Relaxed structures: P-3m1 CaI2(0001) on I-42d CuBSe2(103)

8 cells of CaI2(0001) on 3 of CuBSe2(103), with [14-50] along [3-3-1]; the film is strained by +3.6% and +2.1% in the plane and −2.6% along its normal. The learned potential PET-MAD placed the film on the substrate, for up to three pairs of terminations. DFT then relaxed up to 6 Å on each side of the interface, with the rest of the substrate held and the rest of the film rigid, and the same atoms of each slab alone.

The interface (42 B, 24 Ca, 42 Cu, 48 I and 84 Se atoms), relaxed in r2SCAN+rVV10:
240
Lattice="-7.91 -9.2637 0 7.91 -9.2637 0 0 0 53.76" pbc="T T F"
Se 1.361 -15.163 7.386
Se -1.276 -5.899 7.386
Se 3.998 -5.899 7.386
Se -6.845 -9.072 8.238
Se -1.572 -9.072 8.238
Se 3.702 -9.072 8.238
B 0.46 -16.424 8.453
B -2.176 -7.16 8.453
B 3.097 -7.16 8.453
Cu -2.738 -14.219 9.229
Cu 2.536 -14.219 9.229
Se -1.301 -12.248 9.156
Se 3.973 -12.248 9.156
Cu -0.101 -4.955 9.229
Se 1.336 -2.985 9.156
B -2.366 -10.569 9.301
B 2.908 -10.569 9.301
B 0.271 -1.305 9.301
Se -1.043 -15.976 9.74
Se -3.68 -6.712 9.74
Se 1.593 -6.712 9.74
Cu -5.312 -8.424 10.019
Cu -0.039 -8.424 10.019
Cu 5.235 -8.424 10.019
Se -4.041 -10.412 10.303
Se 1.232 -10.412 10.303
Se 6.506 -10.412 10.303
B -5.273 -12.085 10.776
B 0 -12.085 10.776
B 5.273 -12.085 10.776
Se 1.117 -13.775 11.098
Se -1.52 -4.511 11.098
Se 3.754 -4.511 11.098
B -0.019 -15.501 11.465
B -2.655 -6.237 11.465
B 2.618 -6.237 11.465
Se -6.598 -7.783 11.915
Se -1.325 -7.783 11.915
Se 3.949 -7.783 11.915
Cu -2.626 -9.766 12.105
Cu 2.647 -9.766 12.105
Cu 0.011 -0.502 12.105
Se -1.074 -11.529 12.485
Se 4.199 -11.529 12.485
Se 1.562 -2.265 12.485
Cu -2.645 -13.258 12.833
Cu 2.628 -13.258 12.833
Cu -0.009 -3.995 12.833
Se -1.318 -15.211 13.035
Se -3.955 -5.947 13.035
Se 1.318 -5.947 13.035
B -5.273 -7.492 13.505
B 0 -7.492 13.505
B 5.273 -7.492 13.505
Se -4.198 -9.246 13.848
Se 1.075 -9.246 13.848
Se 6.348 -9.246 13.848
B -5.273 -10.999 14.191
B 0 -10.999 14.191
B 5.273 -10.999 14.191
Se -3.955 -12.544 14.661
Se 1.318 -12.544 14.661
Se -1.318 -3.28 14.661
Cu 0 -14.505 14.877
Cu -2.637 -5.241 14.877
Cu 2.637 -5.241 14.877
Se 1.562 -16.258 15.22
Se -1.075 -6.994 15.22
Se 4.198 -6.994 15.22
Cu 0 -18.011 15.563
Cu -2.637 -8.747 15.563
Cu 2.637 -8.747 15.563
Se -6.592 -10.708 15.78
Se -1.318 -10.708 15.78
Se 3.955 -10.708 15.78
B -2.637 -12.254 16.249
B 2.637 -12.254 16.249
B 0 -2.99 16.249
Se -1.562 -14.007 16.592
Se 3.712 -14.007 16.592
Se 1.075 -4.743 16.592
B -5.273 -6.496 16.936
B 0 -6.496 16.936
B 5.273 -6.496 16.936
Se -3.955 -8.041 17.405
Se 1.318 -8.041 17.405
Se 6.592 -8.041 17.405
Cu -5.273 -10.002 17.622
Cu 0 -10.002 17.622
Cu 5.273 -10.002 17.622
Se -3.712 -11.755 17.965
Se 1.562 -11.755 17.965
Se -1.075 -2.491 17.965
Cu 0 -13.508 18.308
Cu -2.637 -4.245 18.308
Cu 2.637 -4.245 18.308
Se 1.318 -15.469 18.524
Se -1.318 -6.205 18.524
Se 3.955 -6.205 18.524
B 0 -17.014 18.994
B -2.637 -7.751 18.994
B 2.637 -7.751 18.994
Se -6.835 -9.504 19.337
Se -1.562 -9.504 19.337
Se 3.712 -9.504 19.337
B -2.637 -11.257 19.68
B 2.637 -11.257 19.68
B 0 -1.993 19.68
Se -1.318 -12.802 20.15
Se 3.955 -12.802 20.15
Se 1.318 -3.539 20.15
Cu -2.637 -14.763 20.366
Cu 2.637 -14.763 20.366
Cu 0 -5.499 20.366
Se -1.075 -16.516 20.709
Se -3.712 -7.252 20.709
Se 1.562 -7.252 20.709
Cu -5.253 -9.017 21.031
Cu 0.009 -9.01 21.04
Cu 5.288 -9.012 21.033
Se -3.945 -10.972 21.295
Se 1.326 -10.965 21.293
Se -1.314 -1.707 21.281
B -0.011 -12.52 21.718
B -2.652 -3.257 21.722
B 2.629 -3.266 21.72
Se 1.098 -14.246 22.092
Se -1.551 -4.989 22.102
Se 3.737 -4.991 22.089
B -0.001 -15.993 22.422
B -2.657 -6.733 22.438
B 2.644 -6.736 22.428
Se -6.588 -8.292 22.844
Se -1.309 -8.277 22.866
Se 3.986 -8.292 22.867
Cu 0.054 -1.008 23.107
Cu -2.613 -10.241 23.175
Cu 2.654 -10.233 23.174
Se -1.06 -12.037 23.468
Se 4.213 -12.017 23.467
Se 1.584 -2.793 23.471
Se -1.291 -15.688 24.023
Cu -2.796 -13.785 23.996
Cu 2.483 -13.772 24.001
Se -3.97 -6.448 24.047
Se 1.35 -6.428 24.04
Cu -0.167 -4.512 24.009
B -5.373 -7.997 24.482
B 5.3 -7.999 24.466
B -0.042 -7.944 24.477
B -4.855 -11.675 24.789
B 0.413 -11.643 24.776
B 5.684 -11.593 24.772
Se -4.229 -9.787 24.88
Se 1.052 -9.76 24.883
Se 6.444 -9.756 24.852
Cu 0.504 -15.036 25.474
Cu -2.16 -5.759 25.458
Cu 3.173 -5.845 25.484
Se -3.96 -12.933 25.93
Se 1.313 -12.886 25.923
Se -1.361 -3.599 25.919
Cu 2.827 -8.955 26.024
Cu -2.509 -8.872 26.027
Se -6.122 -7.558 26.295
Se 4.575 -7.559 26.308
Se -0.769 -7.46 26.3
Cu -0.08 -18.146 26.518
I 7.276 -9.063 29.167
I -0.679 -13.623 29.303
I 3.297 -11.338 29.301
I -4.568 -11.225 29.392
I -4.443 -6.66 29.449
I 3.151 -6.607 29.449
I -0.605 -4.454 29.484
I -0.642 -9.028 29.58
Ca 0.701 -15.93 30.934
Ca 4.57 -8.987 30.944
Ca 0.697 -2.076 31.048
Ca -3.295 -13.606 31.063
Ca 0.68 -11.367 31.107
Ca -3.26 -4.328 31.137
Ca -3.284 -8.994 31.229
Ca 0.642 -6.698 31.297
I -1.941 -15.995 32.658
I 5.948 -11.209 32.732
I 1.961 -13.679 32.779
I -1.967 -11.378 32.849
I 2.053 -9.07 32.831
I -6.028 -8.964 32.758
I -2.017 -6.647 32.939
I 2.013 -4.302 32.859
I -0.685 -13.626 36.215
I -4.64 -11.31 36.215
I 3.27 -11.31 36.215
I -0.685 -8.995 36.215
I 7.225 -8.995 36.215
I -4.64 -6.679 36.215
I 3.27 -6.679 36.215
I -0.685 -4.363 36.215
Ca 0.629 -15.943 37.941
Ca -3.326 -13.627 37.941
Ca 0.629 -11.311 37.941
Ca -3.326 -8.995 37.941
Ca 4.584 -8.995 37.941
Ca 0.629 -6.679 37.941
Ca -3.326 -4.363 37.941
Ca 0.629 -2.047 37.941
I -2.014 -15.942 39.665
I 1.941 -13.626 39.665
I -2.014 -11.31 39.665
I 5.896 -11.31 39.665
I -5.969 -8.994 39.665
I 1.941 -8.994 39.665
I -2.014 -6.678 39.665
I 1.941 -4.362 39.665
I -0.709 -13.627 43.009
I -4.664 -11.311 43.009
I 3.246 -11.311 43.009
I -0.709 -8.995 43.009
I 7.201 -8.995 43.009
I -4.664 -6.679 43.009
I 3.246 -6.679 43.009
I -0.709 -4.363 43.009
Ca 0.604 -15.946 44.725
Ca -3.351 -13.63 44.725
Ca 0.604 -11.314 44.725
Ca -3.351 -8.998 44.725
Ca 4.559 -8.998 44.725
Ca 0.604 -6.682 44.725
Ca -3.351 -4.366 44.725
Ca 0.604 -2.05 44.725
I -2.04 -15.943 46.43
I 1.915 -13.627 46.43
I -2.04 -11.312 46.43
I 5.87 -11.312 46.43
I -5.995 -8.996 46.43
I 1.915 -8.996 46.43
I -2.04 -6.68 46.43
I 1.915 -4.364 46.43

The strained slab of P-3m1 CaI2(0001) alone (24 Ca and 48 I atoms), relaxed in r2SCAN+rVV10:
72
Lattice="-7.91 -9.2637 0 7.91 -9.2637 0 0 0 30.24" pbc="T T F"
I -0.646 -13.609 6.636
I -4.597 -11.289 6.641
I 3.313 -11.294 6.64
I -0.641 -8.977 6.635
I 7.261 -8.972 6.632
I -4.597 -6.665 6.64
I 3.313 -6.661 6.634
I -0.644 -4.347 6.639
Ca 0.666 -15.926 8.346
Ca -3.287 -13.611 8.346
Ca 0.67 -11.294 8.349
Ca -3.283 -8.977 8.349
Ca 4.622 -8.976 8.348
Ca 0.669 -6.663 8.346
Ca -3.288 -4.35 8.351
Ca 0.667 -2.03 8.351
I -1.976 -15.922 10.068
I 1.978 -13.61 10.068
I -1.977 -11.294 10.062
I 5.929 -11.291 10.068
I -5.929 -8.973 10.064
I 1.977 -8.975 10.062
I -1.972 -6.661 10.071
I 1.977 -4.345 10.066
I -0.681 -13.611 13.393
I -4.636 -11.295 13.393
I 3.274 -11.295 13.393
I -0.681 -8.979 13.393
I 7.229 -8.979 13.393
I -4.636 -6.663 13.393
I 3.274 -6.663 13.393
I -0.681 -4.348 13.393
Ca 0.633 -15.928 15.119
Ca -3.322 -13.612 15.119
Ca 0.633 -11.296 15.119
Ca -3.322 -8.98 15.119
Ca 4.588 -8.98 15.119
Ca 0.633 -6.664 15.119
Ca -3.322 -4.348 15.119
Ca 0.633 -2.032 15.119
I -2.01 -15.927 16.843
I 1.945 -13.611 16.843
I -2.01 -11.295 16.843
I 5.9 -11.295 16.843
I -5.965 -8.979 16.843
I 1.945 -8.979 16.843
I -2.01 -6.663 16.843
I 1.945 -4.347 16.843
I -0.705 -13.612 20.187
I -4.66 -11.296 20.187
I 3.25 -11.296 20.187
I -0.705 -8.98 20.187
I 7.205 -8.98 20.187
I -4.66 -6.664 20.187
I 3.25 -6.664 20.187
I -0.705 -4.348 20.187
Ca 0.608 -15.931 21.903
Ca -3.347 -13.615 21.903
Ca 0.608 -11.299 21.903
Ca -3.347 -8.983 21.903
Ca 4.563 -8.983 21.903
Ca 0.608 -6.667 21.903
Ca -3.347 -4.351 21.903
Ca 0.608 -2.035 21.903
I -2.036 -15.928 23.608
I 1.919 -13.612 23.608
I -2.036 -11.296 23.608
I 5.874 -11.296 23.608
I -5.991 -8.981 23.608
I 1.919 -8.981 23.608
I -2.036 -6.665 23.608
I 1.919 -4.349 23.608

The interface (42 B, 24 Ca, 42 Cu, 48 I and 84 Se atoms), relaxed in r2SCAN+rVV10:
240
Lattice="-7.91 -9.2637 0 7.91 -9.2637 0 0 0 53.76" pbc="T T F"
Se -0.76 -15.984 7.405
Se -3.397 -6.72 7.405
Se 1.876 -6.72 7.405
Cu -2.474 -14.579 7.743
Cu 2.8 -14.579 7.743
Cu 0.163 -5.315 7.743
Se -3.998 -10.599 7.819
Se 1.275 -10.599 7.819
Se 6.548 -10.599 7.819
Cu -4.761 -8.425 8.284
Cu 0.512 -8.425 8.284
Cu 5.785 -8.425 8.284
Se 1.081 -13.722 8.938
Se -1.556 -4.459 8.938
Se 3.717 -4.459 8.938
B -4.885 -11.852 8.957
B 0.388 -11.852 8.957
B 5.661 -11.852 8.957
B -0.033 -15.554 9.249
B -2.67 -6.29 9.249
B 2.603 -6.29 9.249
Se -6.578 -7.835 9.713
Se -1.305 -7.835 9.713
Se 3.968 -7.835 9.713
Cu -2.808 -9.759 9.755
Cu 2.465 -9.759 9.755
Cu -0.172 -0.495 9.755
Se -1.068 -11.474 10.297
Se 4.206 -11.474 10.297
Se 1.569 -2.21 10.297
Cu -2.579 -13.276 10.64
Cu 2.695 -13.276 10.64
Cu 0.058 -4.013 10.64
Se -1.301 -15.252 10.882
Se -3.937 -5.988 10.882
Se 1.336 -5.989 10.882
B -5.284 -7.531 11.326
B -0.011 -7.531 11.326
B 5.262 -7.531 11.326
Se -4.177 -9.264 11.666
Se 1.096 -9.264 11.666
Se 6.369 -9.264 11.666
B -5.278 -10.992 12.033
B -0.004 -10.992 12.033
B 5.269 -10.992 12.033
Se -3.948 -12.551 12.474
Se 1.325 -12.551 12.474
Se -1.311 -3.287 12.474
Cu 0 -14.505 12.699
Cu -2.637 -5.241 12.699
Cu 2.637 -5.241 12.699
Se 1.562 -16.258 13.042
Se -1.075 -6.994 13.042
Se 4.198 -6.994 13.042
Cu 0 -18.011 13.385
Cu -2.637 -8.747 13.385
Cu 2.637 -8.747 13.385
Se -6.592 -10.708 13.601
Se -1.318 -10.708 13.601
Se 3.955 -10.708 13.601
B -2.637 -12.254 14.071
B 2.637 -12.254 14.071
B 0 -2.99 14.071
Se -1.562 -14.007 14.414
Se 3.712 -14.007 14.414
Se 1.075 -4.743 14.414
B -5.273 -6.496 14.757
B 0 -6.496 14.757
B 5.273 -6.496 14.757
Se -3.955 -8.041 15.227
Se 1.318 -8.041 15.227
Se 6.592 -8.041 15.227
Cu -5.273 -10.002 15.443
Cu 0 -10.002 15.443
Cu 5.273 -10.002 15.443
Se -3.712 -11.755 15.787
Se 1.562 -11.755 15.787
Se -1.075 -2.491 15.787
Cu 0 -13.508 16.13
Cu -2.637 -4.245 16.13
Cu 2.637 -4.245 16.13
Se 1.318 -15.469 16.346
Se -1.318 -6.205 16.346
Se 3.955 -6.205 16.346
B 0 -17.014 16.816
B -2.637 -7.751 16.816
B 2.637 -7.751 16.816
Se -6.835 -9.504 17.159
Se -1.562 -9.504 17.159
Se 3.712 -9.504 17.159
B -2.637 -11.257 17.502
B 2.637 -11.257 17.502
B 0 -1.993 17.502
Se -1.318 -12.802 17.972
Se 3.955 -12.802 17.972
Se 1.318 -3.539 17.972
Cu -2.637 -14.763 18.188
Cu 2.637 -14.763 18.188
Cu 0 -5.499 18.188
Se -1.075 -16.516 18.531
Se -3.712 -7.252 18.531
Se 1.562 -7.252 18.531
Cu -5.273 -9.005 18.874
Cu 0 -9.005 18.874
Cu 5.273 -9.005 18.874
Se -3.955 -10.966 19.091
Se 1.318 -10.966 19.091
Se -1.318 -1.703 19.091
B 0 -12.512 19.56
B -2.637 -3.248 19.56
B 2.637 -3.248 19.56
Se 1.075 -14.265 19.904
Se -1.562 -5.001 19.904
Se 3.712 -5.001 19.904
B 0 -16.018 20.247
B -2.637 -6.754 20.247
B 2.637 -6.754 20.247
Se -6.613 -8.317 20.675
Se -1.329 -8.312 20.678
Se 3.941 -8.314 20.683
Cu -2.64 -10.261 20.92
Cu 2.624 -10.26 20.926
Cu -0.019 -1 20.931
Se -1.079 -12.003 21.271
Se 4.188 -12.001 21.272
Se 1.546 -2.744 21.269
Cu -2.651 -13.758 21.676
Cu 2.63 -13.764 21.662
Cu -0.021 -4.497 21.68
Se -1.34 -15.746 21.839
Se -3.976 -6.488 21.837
Se 1.306 -6.479 21.837
B -5.324 -8.037 22.259
B -0.031 -8.028 22.259
B 5.231 -8.034 22.272
Se -4.192 -9.758 22.62
Se 1.102 -9.75 22.651
Se 6.365 -9.755 22.655
B -5.295 -11.442 22.963
B 0.001 -11.448 22.964
B 5.254 -11.444 22.975
Se 1.22 -13.124 23.447
Se -4.063 -13.115 23.458
Se -1.438 -3.86 23.463
Cu -0.098 -15.093 23.781
Cu -2.752 -5.845 23.79
Cu 2.56 -5.843 23.777
Se 4.224 -7.551 24.005
Se -6.34 -7.542 23.982
Se -1.045 -7.536 23.977
B -2.372 -12.975 24.431
Cu -2.641 -9.379 24.405
B 0.258 -3.71 24.427
B 2.894 -12.972 24.45
Cu 2.554 -9.346 24.524
Cu 7.83 -9.349 24.516
Se -1.271 -11.31 24.609
Se 3.975 -11.296 24.62
Se 1.339 -2.033 24.606
B -4.78 -7.096 25.201
B 0.478 -7.093 25.251
B 5.761 -7.097 25.261
Se 1.036 -5.174 25.538
Se -1.608 -14.437 25.557
Se -4.256 -5.178 25.564
Se -3.829 -8.371 26.193
Se 1.371 -8.345 26.332
Se 6.675 -8.345 26.334
I -3.973 -12.631 29.314
I -0.1 -10.396 29.346
I 3.955 -8.027 29.311
I 0.019 -15.006 29.366
I 3.937 -12.691 29.355
I -0.108 -5.697 29.357
I 0.024 -1.073 29.366
I -4.002 -7.998 29.647
Ca -2.672 -14.978 31.012
Ca 5.242 -10.338 31.017
Ca 1.276 -8.043 30.971
Ca 1.289 -3.409 31.048
Ca 1.276 -12.664 31.063
Ca -2.673 -10.369 31.172
Ca -6.66 -8.031 31.203
Ca -2.67 -5.681 31.217
I 2.591 -10.327 32.726
I 2.589 -5.74 32.719
I -1.367 -12.714 32.792
I -5.344 -10.412 32.844
I -1.281 -8.04 32.819
I 6.479 -8.028 32.789
I -1.342 -3.333 32.802
I 2.552 -14.917 32.868
I -0.084 -14.976 36.211
I -4.039 -12.66 36.211
I 3.871 -12.66 36.211
I -0.084 -10.345 36.211
I -4.039 -8.029 36.211
I 3.871 -8.029 36.211
I -0.084 -5.713 36.211
I -0.084 -1.081 36.211
Ca -2.725 -14.977 37.938
Ca 1.23 -12.661 37.938
Ca -2.725 -10.345 37.938
Ca 5.185 -10.345 37.938
Ca -6.68 -8.029 37.938
Ca 1.23 -8.029 37.938
Ca -2.725 -5.713 37.938
Ca 1.23 -3.397 37.938
I 2.542 -14.976 39.662
I -1.413 -12.66 39.662
I -5.368 -10.344 39.662
I 2.542 -10.344 39.662
I -1.413 -8.028 39.662
I 6.497 -8.028 39.662
I 2.542 -5.712 39.662
I -1.413 -3.396 39.662
I -0.108 -14.977 43.006
I -4.063 -12.661 43.006
I 3.847 -12.661 43.006
I -0.108 -10.345 43.006
I -4.063 -8.029 43.006
I 3.847 -8.029 43.006
I -0.108 -5.713 43.006
I -0.108 -1.081 43.006
Ca -2.75 -14.98 44.722
Ca 1.205 -12.664 44.722
Ca -2.75 -10.348 44.722
Ca 5.16 -10.348 44.722
Ca -6.705 -8.032 44.722
Ca 1.205 -8.032 44.722
Ca -2.75 -5.716 44.722
Ca 1.205 -3.4 44.722
I 2.516 -14.977 46.427
I -1.439 -12.662 46.427
I -5.394 -10.346 46.427
I 2.516 -10.346 46.427
I -1.439 -8.03 46.427
I 6.471 -8.03 46.427
I 2.516 -5.714 46.427
I -1.439 -3.398 46.427
